Relaxed structures: R-3m Bi2Te2Se(0001) on P63/m Si3N4(10-10)

4 cells of Bi2Te2Se(0001) on 3 of Si3N4(10-10), with [10-10] along [1-210]; the film is strained by +1.8% and +1.1% in the plane and −0.7% along its normal. The learned potential PET-MAD placed the film on the substrate, for up to three pairs of terminations. DFT then relaxed up to 6 Å on each side of the interface, with the rest of the substrate held and the rest of the film rigid, and the same atoms of each slab alone.

The interface (24 Bi, 72 N, 12 Se, 54 Si and 24 Te atoms), relaxed in r2SCAN+rVV10:
186
Lattice="0 7.5971 0 -8.7082 0 0 0 0 61.44" pbc="T T F"
N -6.529 3.792 6.775
N -3.626 3.792 6.775
N -0.723 3.792 6.775
N -6.533 6.566 6.893
N -3.63 6.566 6.893
N -0.727 6.566 6.893
Si -7.984 7.366 6.955
Si -5.082 7.366 6.955
Si -2.179 7.366 6.955
N -7.983 1.39 7.077
N -5.08 1.39 7.077
N -2.178 1.39 7.077
Si -6.531 2.332 7.481
Si -3.629 2.332 7.481
Si -0.726 2.332 7.481
Si -6.53 5.009 7.849
Si -3.628 5.009 7.849
Si -0.725 5.009 7.849
N -7.982 5.274 8.804
N -5.079 5.274 8.804
N -2.177 5.274 8.804
N -6.531 2.349 9.238
N -3.628 2.349 9.238
N -0.725 2.349 9.238
Si -7.982 2.409 10.18
Si -5.079 2.409 10.18
Si -2.177 2.409 10.18
Si -7.984 5.399 10.54
Si -5.081 5.399 10.54
Si -2.179 5.399 10.54
N -6.533 6.233 10.983
N -3.63 6.233 10.983
N -0.728 6.233 10.983
N -7.983 1.015 11.199
N -5.08 1.015 11.199
N -2.177 1.015 11.199
N -7.983 3.803 11.205
N -5.08 3.803 11.205
N -2.177 3.803 11.205
Si -6.531 0.215 11.692
Si -3.628 0.215 11.692
Si -0.726 0.215 11.692
Si -7.982 3.583 12.927
Si -5.08 3.583 12.927
Si -2.177 3.583 12.927
N -6.531 0 13.406
N -3.628 0 13.406
N -0.726 0 13.406
N -6.531 2.776 13.427
N -3.628 2.776 13.427
N -0.726 2.776 13.427
N -7.982 5.169 13.627
N -5.08 5.169 13.627
N -2.177 5.169 13.627
Si -6.531 6.005 14.077
Si -3.628 6.005 14.077
Si -0.726 6.005 14.077
Si -6.531 1.377 14.45
Si -3.628 1.377 14.45
Si -0.726 1.377 14.45
N -7.982 1.406 15.398
N -5.08 1.406 15.398
N -2.177 1.406 15.398
N -6.531 6.191 15.8
N -3.628 6.191 15.8
N -0.726 6.191 15.8
Si -7.982 6.22 16.749
Si -5.08 6.22 16.749
Si -2.177 6.22 16.749
Si -7.982 1.592 17.121
Si -5.08 1.592 17.121
Si -2.177 1.592 17.121
N -6.531 2.428 17.571
N -3.628 2.428 17.571
N -0.726 2.428 17.571
N -7.982 0 17.792
N -5.08 0 17.792
N -2.177 0 17.792
N -7.982 4.821 17.771
N -5.08 4.821 17.771
N -2.177 4.821 17.771
Si -6.531 4.014 18.271
Si -3.628 4.014 18.271
Si -0.726 4.014 18.271
Si -7.982 7.382 19.507
Si -5.08 7.382 19.507
Si -2.177 7.382 19.507
N -6.531 3.768 20.018
N -3.627 3.792 19.981
N -0.727 3.792 19.981
N -6.531 6.575 19.976
N -3.627 6.572 19.977
N -0.727 6.572 19.977
N -7.989 1.355 20.245
N -5.073 1.355 20.245
N -2.177 1.361 20.235
Si -6.531 2.167 20.699
Si -3.62 2.212 20.688
Si -0.734 2.212 20.688
Si -6.531 5.191 21.007
Si -3.624 5.184 21.006
Si -0.729 5.183 21.006
N -7.987 5.25 21.927
N -5.075 5.25 21.927
N -2.177 5.251 21.951
N -3.603 2.44 22.404
N -0.751 2.441 22.404
N -6.531 2.153 22.508
Si -2.177 2.539 23.388
Si -8.054 2.653 23.423
Si -5.008 2.653 23.423
Si -7.982 5.438 23.668
Si -5.08 5.437 23.668
Si -2.177 5.439 23.678
Si -6.531 0.522 23.842
N -6.531 6.433 23.926
N -3.62 6.332 24.087
N -0.734 6.332 24.087
N -8.019 1.151 24.337
N -5.043 1.15 24.337
N -2.178 3.903 24.384
N -7.966 3.964 24.385
N -5.096 3.964 24.385
N -2.177 1.111 24.484
Si -3.659 0.276 24.77
Si -0.694 0.276 24.77
Te -2.177 3.658 26.59
Te -6.531 3.658 26.938
Te -4.21 7.459 27.289
Te -0.143 7.459 27.289
Bi -4.261 4.675 28.744
Bi -0.092 4.674 28.744
Bi -6.531 1.309 28.836
Bi -2.177 1.43 28.925
Se -8.628 2.395 30.63
Se -4.434 2.395 30.63
Se -6.531 6.218 30.662
Se -2.177 6.15 30.718
Bi -6.531 3.665 32.478
Bi -2.177 3.665 32.478
Bi -4.354 7.463 32.478
Bi 0 7.463 32.478
Te -6.531 1.138 34.211
Te -2.177 1.138 34.211
Te -4.354 4.937 34.211
Te 0 4.937 34.211
Te -4.354 2.389 37.332
Te 0.001 2.389 37.332
Te -6.531 6.187 37.332
Te -2.176 6.187 37.332
Bi -6.531 3.661 39.064
Bi -2.176 3.661 39.064
Bi -4.354 7.459 39.064
Bi 0.001 7.459 39.064
Se -6.531 1.13 40.894
Se -2.177 1.13 40.894
Se -4.354 4.929 40.894
Se 0 4.929 40.894
Bi -4.354 2.399 42.725
Bi 0 2.399 42.725
Bi -6.531 6.197 42.725
Bi -2.177 6.197 42.725
Te -6.531 3.671 44.458
Te -2.177 3.671 44.458
Te -4.354 7.469 44.458
Te 0 7.469 44.458
Te -6.531 1.122 47.579
Te -2.176 1.122 47.579
Te -4.354 4.921 47.579
Te 0.001 4.921 47.579
Bi -4.354 2.395 49.311
Bi 0.001 2.395 49.311
Bi -6.531 6.193 49.311
Bi -2.176 6.193 49.311
Se -6.526 3.666 51.116
Se -2.172 3.666 51.116
Se -8.703 7.464 51.116
Se -4.349 7.464 51.116
Bi -6.525 1.141 52.944
Bi -2.171 1.141 52.944
Bi -8.702 4.939 52.944
Bi -4.348 4.939 52.944
Te -8.699 2.413 54.667
Te -4.345 2.413 54.667
Te -6.522 6.212 54.667
Te -2.168 6.212 54.667

The strained slab of R-3m Bi2Te2Se(0001) alone (24 Bi, 12 Se and 24 Te atoms), relaxed in r2SCAN+rVV10:
60
Lattice="0 7.5971 0 -8.7082 0 0 0 0 40.96" pbc="T T F"
Te -6.528 3.66 6.712
Te -2.176 3.66 6.713
Te -8.707 7.459 6.713
Te -4.35 7.458 6.71
Bi -6.529 1.134 8.432
Bi -2.179 1.135 8.435
Bi -4.354 4.934 8.434
Bi 0 4.933 8.432
Se -4.355 2.406 10.255
Se -0.001 2.405 10.255
Se -6.532 6.204 10.254
Se -2.177 6.205 10.255
Bi -6.537 3.676 12.061
Bi -2.183 3.676 12.061
Bi -4.36 7.475 12.061
Bi -0.006 7.475 12.061
Te -6.537 1.149 13.794
Te -2.183 1.149 13.794
Te -4.36 4.948 13.794
Te -0.006 4.948 13.794
Te -4.36 2.4 16.915
Te -0.005 2.4 16.915
Te -6.537 6.198 16.915
Te -2.183 6.198 16.915
Bi -6.537 3.672 18.647
Bi -2.183 3.672 18.647
Bi -4.36 7.471 18.647
Bi -0.005 7.471 18.647
Se -6.537 1.141 20.477
Se -2.183 1.141 20.477
Se -4.36 4.94 20.477
Se -0.006 4.94 20.477
Bi -4.36 2.41 22.308
Bi -0.006 2.41 22.308
Bi -6.537 6.209 22.308
Bi -2.183 6.209 22.308
Te -6.537 3.682 24.041
Te -2.183 3.682 24.041
Te -4.36 7.48 24.041
Te -0.006 7.48 24.041
Te -6.537 1.134 27.162
Te -2.183 1.134 27.162
Te -4.36 4.932 27.162
Te -0.005 4.932 27.162
Bi -4.36 2.406 28.894
Bi -0.005 2.406 28.894
Bi -6.537 6.205 28.894
Bi -2.183 6.205 28.894
Se -6.532 3.677 30.699
Se -2.178 3.677 30.699
Se -4.355 7.476 30.699
Se -0.001 7.476 30.699
Bi -6.531 1.152 32.527
Bi -2.177 1.152 32.527
Bi -4.354 4.95 32.527
Bi 0 4.95 32.527
Te -8.705 2.425 34.25
Te -4.351 2.425 34.25
Te -6.528 6.223 34.25
Te -2.174 6.223 34.25
